Relaxed structures from a DFT study of Si on Al's site next to a vacancy of Al in AlN (P63mc)

They can include metastable forms, forms that only their symmetry keeps from distorting, and reference structures, such as a clean host or a free molecule. Many lattices were held, and may come from another functional. Learned potentials proposed many of the starting structures, and made any amorphous part.

A supercell with the defect (78 Al, 80 N and 1 Si atoms, charge -2), relaxed in r2SCAN:
159
Lattice="-12.4285 0 0 6.2142 -5.3817 9.9579 -1.5536 13.4542 0" pbc="T T T"
Al -6.232 1.782 0.016
Al -10.876 4.496 0.005
Al -7.768 4.484 0.001
Al -12.427 7.195 0.016
Al -9.323 7.195 0.015
Al -6.218 7.178 0.006
Al -3.103 7.183 0.002
Al -7.777 9.87 0.009
Al -4.661 9.867 0.003
Al -1.538 9.871 0.006
Al -6.23 12.545 0.02
Al -3.097 12.547 0.018
Al -10.873 9.875 0.073
Al -9.329 12.545 0.074
Al -12.407 12.566 0.063
N -4.63 -0.914 1.911
N -1.572 -0.91 1.911
N -7.604 -0.807 1.858
N -11.058 -0.676 1.884
N -9.429 1.757 1.932
N -6.224 1.827 1.911
N -3.099 1.792 1.88
N 0.068 1.803 1.941
N -10.875 4.499 1.904
N -7.777 4.464 1.902
N -4.655 4.489 1.877
N -1.563 4.469 1.874
N -9.292 7.146 1.906
N -0.029 7.144 1.908
N -6.213 7.165 1.902
N -3.107 7.18 1.899
N -10.876 9.664 1.857
N -7.754 9.854 1.902
N -4.657 9.853 1.903
N -1.549 9.882 1.902
Al -7.775 0.842 2.493
Si -10.899 0.883 2.484
Al -4.675 0.883 2.469
Al -1.553 0.878 2.476
Al -9.34 3.591 2.495
Al -6.207 3.594 2.484
Al -3.113 3.579 2.47
Al 0.001 3.62 2.485
Al -10.873 6.308 2.486
Al -7.766 6.267 2.493
Al -4.656 6.278 2.478
Al -1.562 6.266 2.481
Al -9.347 8.988 2.487
Al -6.22 8.967 2.493
Al -3.091 8.978 2.49
Al 0.031 8.982 2.488
Al -4.66 11.65 2.496
Al -7.8 11.668 2.486
Al -1.523 11.687 2.492
N 1.543 0.918 4.284
N -6.198 -1.8 4.401
N -3.104 -1.798 4.398
N -0.008 -1.792 4.393
N -7.769 0.913 4.394
N -4.66 0.896 4.38
N -1.554 0.898 4.379
N -9.326 3.589 4.389
N -6.209 3.597 4.386
N -3.109 3.585 4.375
N -0.003 3.6 4.382
N -7.762 6.27 4.392
N -4.657 6.278 4.378
N -1.562 6.27 4.384
N 1.555 6.281 4.392
N -9.308 8.955 4.4
N -6.21 8.964 4.395
N -3.104 8.97 4.391
N -0.011 8.957 4.399
N -9.32 -1.795 4.82
Al -7.767 -0.905 4.969
Al -4.663 -0.902 4.977
Al -1.553 -0.902 4.978
Al 1.56 -0.912 4.962
Al -9.313 1.791 4.966
Al -6.214 1.796 4.969
Al -3.113 1.792 4.969
Al -0.013 1.806 4.961
Al -7.764 4.483 4.98
Al -4.658 4.489 4.977
Al -1.562 4.486 4.975
Al 1.552 4.495 4.98
Al -9.315 7.179 4.983
Al -6.211 7.171 4.978
Al -3.108 7.177 4.978
Al -0.005 7.177 4.976
Al -7.775 9.869 4.979
Al -4.658 9.864 4.979
Al -1.542 9.869 4.979
Al 1.556 9.865 4.97
N 3.107 -3.666 6.915
N -6.212 -3.591 6.886
N -3.106 -3.588 6.875
N -0.002 -3.588 6.883
N -7.702 -0.859 6.909
N -4.648 -0.894 6.886
N -1.566 -0.894 6.881
N 1.486 -0.845 6.89
N -6.205 1.808 6.869
N -3.107 1.795 6.867
N -0.002 1.805 6.857
N 3.095 1.793 6.864
N -7.768 4.481 6.873
N -4.656 4.491 6.868
N -1.557 4.48 6.864
N 1.552 4.484 6.877
N -9.311 7.158 6.887
N -6.21 7.169 6.872
N -3.11 7.175 6.872
N -0.008 7.158 6.877
Al 3.107 -1.794 7.241
Al -6.203 -1.792 7.476
Al -3.108 -1.798 7.473
Al -0.01 -1.79 7.474
Al -7.757 0.906 7.469
Al -4.661 0.902 7.469
Al -1.556 0.899 7.464
Al 1.542 0.907 7.483
Al -6.206 3.595 7.472
Al -3.11 3.591 7.472
Al -0.006 3.595 7.467
Al 3.108 3.589 7.467
Al -7.757 6.274 7.482
Al -4.659 6.279 7.496
Al -1.561 6.273 7.474
Al 1.552 6.281 7.474
Al -6.213 8.963 7.461
Al -3.108 8.966 7.476
Al -0.005 8.952 7.48
Al 3.112 8.955 7.482
N -4.656 -4.482 9.344
N 3.103 -1.795 9.29
N -6.22 3.591 9.349
N -3.097 3.588 9.348
N -1.571 -4.477 9.363
N 1.537 -4.496 9.384
N 4.679 -4.49 9.393
N -6.203 -1.802 9.385
N -3.11 -1.797 9.383
N -0.009 -1.799 9.372
N -4.66 0.905 9.37
N -1.553 0.897 9.364
N 1.552 0.91 9.375
N 4.661 0.911 9.368
N 0.002 3.586 9.364
N 3.109 3.593 9.366
N -7.755 6.279 9.374
N -4.666 6.281 9.376
N -1.553 6.266 9.351
N 1.555 6.278 9.37
Al -3.121 -3.604 9.948
Al 3.103 -3.575 9.915
Al 1.567 -0.908 9.916
Al 4.642 -0.904 9.908
Al -6.191 -3.6 9.956
